Relaxed crystal structures

GaC3NH12 (R3m), relaxed in r2SCAN+rVV10:
{"group": "R3m", "cell": {"a": 9.097, "c": 6.512}, "sites": [["N", "3a", 0, 0, 0.0036], ["H", "9b", 0.0889, 0.9111, 0.2477], ["H", "9b", 0.236, 0.764, 0.3058], ["H", "18c", 0.0229, 0.2419, 0.0237], ["Ga", "3a", 0, 0, 0.6858], ["C", "9b", 0.0882, 0.9118, 0.0793]]}
